Relaxed point defects in Mg2SnSiP4 (I-4)

Each is one defect in a periodic cell, named by the atoms that it adds and removes. Nearby atoms may have rearranged, and its site needn't be the most stable one. Unless it was free, the lattice is the bulk crystal's, which may come from another functional.

Si in place of one Mg atom (Mg11P24Si7Sn6, charge +2), loosely relaxed in r2SCAN:
48
Lattice="2.9003 -8.7009 -5.4427 2.9003 8.7009 -5.4427 8.7009 -2.9003 5.4427" pbc="T T T"
Mg 5.769 -2.935 -8.16
P 7.324 -4.524 -6.902
P 4.254 -1.347 -6.898
P 9.933 -1.319 -6.938
P 7.334 1.359 -6.87
P 4.223 4.477 -6.906
Sn 5.775 -5.812 -5.384
Mg 8.66 -2.927 -5.435
Sn 5.793 -0.008 -5.417
Mg 2.921 2.873 -5.438
Mg 8.69 2.941 -5.411
P 13.028 -1.681 -4.138
P 4.332 7.479 -4.094
P 7.107 -7.395 -3.995
P 4.468 -4.217 -3.976
P 10.299 -4.234 -3.996
P 7.124 -1.573 -3.97
P 4.485 1.573 -3.954
P 10.31 1.605 -3.948
P 7.077 4.286 -3.947
Si 5.731 -8.619 -2.728
Mg 2.909 -5.795 -2.744
Mg 8.685 -5.8 -2.741
Si 11.658 -2.971 -2.747
Si 5.816 -2.905 -2.722
Mg 2.923 -0.033 -2.718
Mg 8.731 -0.012 -2.738
Si 5.799 2.906 -2.705
P 10.26 -7.407 -1.492
P 7.136 -4.225 -1.468
P 4.499 -1.576 -1.464
P 10.355 -1.585 -1.53
P 7.198 1.618 -1.483
P 1.219 1.442 -1.35
P 10.369 4.315 -1.354
Sn 8.653 -8.68 -0.069
Sn 2.898 -2.881 -0.052
Sn 8.751 -2.908 -0.064
Mg 11.606 -5.827 -0.024
Mg 5.833 0.026 -0.028
Sn 8.726 2.865 0.08
P 10.067 -4.456 1.423
P 7.381 -1.369 1.4
P 10.035 1.233 1.512
Si 8.79 -5.756 2.716
Mg 5.784 -2.852 2.723
Si 8.629 -0.074 2.721
Si 8.692 -2.913 5.422

Sn in place of one P atom (Mg12P23Si6Sn7, charge -1), relaxed in r2SCAN:
48
Lattice="2.9003 -8.7009 -5.4427 2.9003 8.7009 -5.4427 8.7009 -2.9003 5.4427" pbc="T T T"
Mg 5.804 -2.852 -8.142
Si 8.677 0.026 -8.124
Mg 5.797 2.91 -8.143
P 7.347 -4.43 -6.925
P 4.228 -1.305 -6.896
P 10.036 -1.29 -6.888
P 7.343 1.32 -6.865
P 4.207 4.501 -6.925
Mg 8.742 -2.944 -5.466
Mg 2.911 -8.665 -5.425
Sn 5.842 -5.783 -5.443
Mg 2.921 -2.902 -5.44
Sn 5.764 0.015 -5.421
Mg 8.671 2.921 -5.418
P 7.095 -1.642 -4.07
P 4.391 1.628 -4.085
P 4.482 -4.244 -3.978
P 10.342 -4.204 -3.982
P 12.926 -1.547 -3.968
P 10.319 1.601 -4.03
P 7.073 4.279 -4.011
P 4.483 7.41 -3.977
P 7.103 -7.357 -3.916
Mg 8.828 -0.14 -2.916
Si 5.707 2.951 -2.804
Mg 8.753 -5.78 -2.745
Si 5.802 -2.905 -2.731
Si 11.614 -2.891 -2.708
Mg 2.915 0.036 -2.749
Mg 8.696 5.746 -2.654
P 10.326 -7.381 -1.482
P 7.126 -4.22 -1.464
P 4.454 -1.584 -1.488
P 10.276 -1.599 -1.479
Sn 7.082 1.338 -1.494
P 1.364 1.584 -1.429
P 10.326 4.229 -1.416
Mg 11.521 0.054 -0.061
Sn 8.746 -8.667 -0.021
Sn 2.872 -2.87 -0.034
Sn 8.696 -2.891 -0.007
Sn 8.733 2.861 0.018
Mg 5.683 -0.178 0.214
P 10.036 -4.462 1.437
P 10.078 1.344 1.526
P 7.425 -1.393 1.559
Si 8.709 -5.763 2.712
Si 8.763 -0.002 2.734

Sn in place of one Mg atom (Mg23P48Si12Sn13, charge +2), relaxed in r2SCAN:
96
Lattice="-8.7009 -8.7009 -5.4427 8.7009 -8.7009 -5.4427 5.8006 -5.8006 10.8855" pbc="T T T"
Mg 0.03 -14.446 -8.115
P 1.557 -16.068 -6.883
P -1.586 -12.914 -6.89
P 4.239 -12.901 -6.906
Mg 2.91 -14.487 -5.433
Sn -0.001 -11.607 -5.433
Sn 5.77 -11.625 -5.384
Mg -2.888 -8.705 -5.442
Mg 2.869 -8.692 -5.432
Sn 8.694 -8.701 -5.444
P -1.33 -15.824 -3.978
P 4.472 -15.837 -3.984
P 1.315 -13.181 -3.983
P 7.116 -13.202 -3.984
P -7.131 -10.053 -3.968
P -1.32 -10.031 -3.984
P 4.47 -10.015 -3.978
P -4.479 -7.38 -3.978
P 1.297 -7.366 -3.974
P 7.122 -7.345 -3.965
Mg 2.882 -17.389 -2.723
Si -0.005 -14.503 -2.725
Si 5.786 -14.517 -2.718
Mg 8.657 -11.657 -2.681
Mg -2.905 -11.594 -2.729
Mg 2.884 -11.611 -2.709
Si 5.8 -8.753 -2.693
Si -0.009 -8.708 -2.722
Si -5.807 -8.647 -2.694
Mg -2.885 -5.803 -2.698
Mg 2.9 -5.82 -2.731
P 4.477 -18.979 -1.46
P 1.316 -15.814 -1.455
P 7.128 -15.819 -1.466
P -1.336 -13.184 -1.471
P 4.469 -13.191 -1.463
P -4.511 -10.026 -1.476
P 1.324 -10.014 -1.463
P 4.499 -7.384 -1.472
P 1.311 -4.227 -1.465
P 7.137 -10.035 -1.441
P -1.343 -7.415 -1.448
Sn 2.919 -2.928 -0.055
Mg 5.804 -17.383 0
Sn 2.893 -14.501 -0.005
Sn 8.689 -14.501 0.002
Mg -0.003 -11.605 -0.018
Mg 5.781 -11.615 0.01
Mg 11.575 -11.598 0.001
Sn -2.93 -8.72 0.003
Sn 2.911 -8.711 -0.013
Sn 8.693 -8.697 0.023
Mg -0.011 -5.827 -0.008
Mg 5.794 -5.793 0.012
P 10.012 -16.082 1.448
P -4.241 -12.944 1.443
P 1.582 -12.916 1.447
P 1.589 -7.134 1.439
P 1.589 -18.744 1.464
P 7.382 -18.707 1.471
P 4.217 -16.069 1.455
P 7.37 -12.931 1.461
P -1.601 -10.307 1.46
P 4.208 -10.277 1.466
P 10.01 -10.275 1.468
P 4.196 -4.46 1.464
Si 2.916 -17.408 2.707
Si 8.701 -17.379 2.734
Mg 0.052 -14.535 2.673
Mg 5.788 -14.493 2.735
Mg 11.538 -14.464 2.681
Si -2.96 -11.606 2.694
Si 2.894 -11.606 2.722
Si 8.676 -11.595 2.714
Mg -0.016 -8.698 2.7
Mg 5.794 -8.706 2.721
Si 2.883 -5.805 2.714
P 1.59 -16.088 3.972
P 7.365 -16.082 3.993
P -1.549 -12.927 3.969
P 4.217 -12.901 4.003
P 9.995 -12.919 3.984
P 1.545 -10.291 3.97
P 7.365 -10.283 3.989
P 4.216 -7.118 3.97
P 1.571 -4.492 3.988
Sn 11.569 -11.576 5.389
Mg 2.886 -8.7 5.423
Mg 8.71 -8.712 5.432
Sn 5.793 -5.802 5.419
Sn 0.022 -11.574 5.496
Sn 5.792 -11.582 5.456
P 4.466 -9.998 6.919
P 7.129 -7.36 6.883
Si 5.846 -8.7 8.132
P 4.438 -7.38 9.407

Mg in place of one Sn atom (Mg25P48Si12Sn11, charge -2), relaxed in r2SCAN:
96
Lattice="-8.7009 -8.7009 -5.4427 8.7009 -8.7009 -5.4427 5.8006 -5.8006 10.8855" pbc="T T T"
Mg 0.001 -17.399 -10.863
Mg 0.045 -14.567 -8.131
P 1.595 -16.114 -6.899
P -1.572 -12.941 -6.912
P 4.217 -12.919 -6.903
Mg 2.86 -14.532 -5.474
Mg 2.864 -20.251 -5.411
Mg 0.006 -17.395 -5.444
Sn -5.805 -11.587 -5.433
Sn 0 -11.625 -5.444
Sn 5.788 -11.607 -5.438
Mg 2.865 -8.722 -5.446
P -1.282 -15.809 -3.994
P 4.457 -15.83 -3.971
P 1.313 -13.177 -3.968
P 7.122 -13.18 -3.986
P -7.098 -10.006 -3.973
P -1.316 -10.03 -3.995
P 4.445 -10.033 -4.013
P -4.44 -7.385 -4.034
P 1.306 -7.373 -3.977
P 7.103 -7.396 -3.965
Mg 2.834 -17.447 -2.748
Si -0.07 -14.49 -2.733
Si 5.789 -14.501 -2.731
Mg -2.901 -11.597 -2.71
Mg 2.9 -11.608 -2.722
Mg 8.654 -11.534 -2.689
Si 5.8 -8.772 -2.71
Si -0.007 -8.705 -2.72
Si -5.792 -8.633 -2.714
Mg -2.909 -5.802 -2.73
Mg 2.91 -5.802 -2.723
P 4.469 -18.982 -1.45
P 1.304 -15.793 -1.474
P 7.13 -15.802 -1.461
P -4.472 -10.006 -1.471
P -1.33 -7.384 -1.456
P 4.478 -7.391 -1.477
P 1.33 -4.21 -1.464
P 4.48 -13.184 -1.445
P -1.32 -13.14 -1.412
P 1.328 -10.012 -1.449
P 7.12 -9.981 -1.448
Mg 0.003 -17.401 -0.028
Mg 5.802 -17.396 -0.008
Sn -2.907 -14.482 0
Sn 2.89 -14.511 -0.013
Sn 8.706 -14.479 0.001
Mg 0.002 -11.572 0.035
Mg 5.846 -11.565 -0.037
Sn -2.921 -8.694 0.005
Sn 2.915 -8.689 -0.001
Mg 0.004 -5.797 -0.003
Mg 5.833 -5.843 0.029
P 1.584 -18.731 1.44
P 7.375 -18.729 1.447
P 4.226 -4.472 1.444
P 4.215 -16.076 1.457
P 10.026 -16.07 1.454
P -4.224 -12.909 1.458
P 1.599 -12.918 1.463
P 7.395 -12.919 1.467
P -1.597 -10.256 1.481
P 4.243 -10.26 1.457
P 9.983 -10.281 1.453
P 1.59 -7.116 1.462
Si 2.908 -17.422 2.712
Si 8.702 -17.408 2.703
Mg 0.005 -14.499 2.717
Mg 5.812 -14.497 2.695
Mg 11.603 -14.49 2.734
Si -2.907 -11.598 2.735
Si 2.921 -11.584 2.709
Si 8.772 -11.605 2.708
Mg 0.001 -8.685 2.725
Mg 5.865 -8.645 2.686
Si 2.901 -5.777 2.723
P 1.581 -16.099 3.969
P 7.358 -16.106 3.963
P 10.016 -12.954 4.025
P -1.568 -12.916 3.99
P 4.247 -12.905 3.967
P 1.585 -10.275 3.973
P 7.393 -10.298 3.963
P 4.223 -7.106 3.981
P 1.57 -4.458 3.975
Mg 2.925 -14.508 5.402
Sn 0.017 -11.597 5.443
Sn 5.819 -11.587 5.432
Sn 11.61 -11.63 5.447
Mg 2.909 -8.692 5.44
P 4.487 -10.026 6.903
P 7.12 -7.372 6.889
Si 5.804 -8.692 8.16
P 4.477 -7.387 9.434

Mg in place of one Si atom (Mg25P48Si11Sn12, charge -2), relaxed in r2SCAN:
96
Lattice="-8.7009 -8.7009 -5.4427 8.7009 -8.7009 -5.4427 5.8006 -5.8006 10.8855" pbc="T T T"
Mg 0.008 -14.486 -8.139
P 4.273 -12.913 -6.99
P 1.559 -16.101 -6.902
P -1.536 -12.896 -6.86
Mg 2.911 -14.451 -5.504
Sn -5.779 -11.607 -5.45
Sn 0.11 -11.567 -5.468
Sn 5.797 -11.618 -5.47
Mg 2.912 -20.289 -5.432
Mg -2.88 -8.712 -5.446
P 1.47 -13.047 -4.098
P 4.47 -15.806 -4.007
P 7.111 -13.199 -4.017
P -7.1 -10.025 -4.004
P -1.29 -10.038 -4.012
P 4.498 -10.024 -4.018
P -4.472 -7.383 -3.99
P 1.314 -7.383 -3.99
P 7.137 -7.364 -3.99
Mg 8.716 -11.624 -2.788
Si 5.813 -8.713 -2.761
Mg -2.864 -5.817 -2.756
Mg 2.921 -17.405 -2.703
Mg 0.005 -14.502 -2.73
Si 5.792 -14.499 -2.73
Mg -2.898 -11.591 -2.708
Mg 2.921 -11.589 -2.741
Si -5.808 -8.689 -2.721
Si 0.001 -8.722 -2.73
Mg 2.882 -5.812 -2.721
P 7.133 -10.075 -1.559
P 7.133 -15.796 -1.45
P -4.476 -10.001 -1.466
P -1.32 -7.405 -1.462
P 4.445 -7.417 -1.518
P 1.323 -4.207 -1.459
P 4.49 -18.976 -1.426
P 4.477 -13.203 -1.446
P 1.31 -10.039 -1.445
P 1.463 -15.947 -1.348
P -1.452 -13.054 -1.344
Mg 5.805 -5.859 -0.055
Sn 2.901 -20.28 0.024
Mg 5.813 -17.382 0.022
Sn 2.939 -14.584 0.021
Sn 8.711 -14.459 -0.013
Sn -2.932 -14.409 0.032
Mg -0.05 -11.596 0.048
Mg 5.8 -11.585 -0.04
Sn -2.902 -8.699 0.016
Sn 2.901 -8.719 -0.016
Sn 8.627 -8.734 -0.039
Mg 0.008 -5.817 -0.016
Mg 0.059 -17.395 0.051
P 7.261 -7.263 1.335
P 10.04 -16.048 1.421
P 1.602 -12.95 1.437
P 7.397 -12.874 1.44
P 10.019 -10.256 1.433
P 1.603 -7.124 1.449
P 4.244 -4.49 1.429
P 1.602 -18.749 1.533
P 7.406 -18.723 1.454
P 4.284 -16.073 1.536
P -4.274 -12.909 1.546
P 4.212 -10.291 1.454
P -1.587 -10.23 1.526
Si 2.947 -17.41 2.749
Si 8.729 -17.371 2.686
Mg 0.01 -14.509 2.69
Mg 5.83 -14.449 2.712
Si -2.908 -11.589 2.75
Si 2.894 -11.621 2.7
Si 8.715 -11.56 2.716
Mg 0.019 -8.673 2.748
Mg 5.793 -8.705 2.693
Si 2.922 -5.796 2.711
Mg 11.576 -14.494 2.773
P 7.414 -16.024 3.908
P 1.587 -16.087 3.975
P -1.555 -12.917 3.974
P 4.231 -12.903 3.988
P 10.015 -12.88 4.007
P 1.588 -10.29 3.978
P 7.396 -10.253 4
P 4.244 -7.089 3.992
P 1.595 -4.462 3.961
Mg -2.887 -14.493 5.435
Mg 8.705 -14.495 5.435
Sn 0.014 -11.605 5.439
Sn 5.822 -11.59 5.432
Mg 2.922 -8.687 5.418
P 4.497 -10.018 6.886
P 7.095 -7.354 6.885
Si 5.811 -8.686 8.151
P 4.483 -7.386 9.431
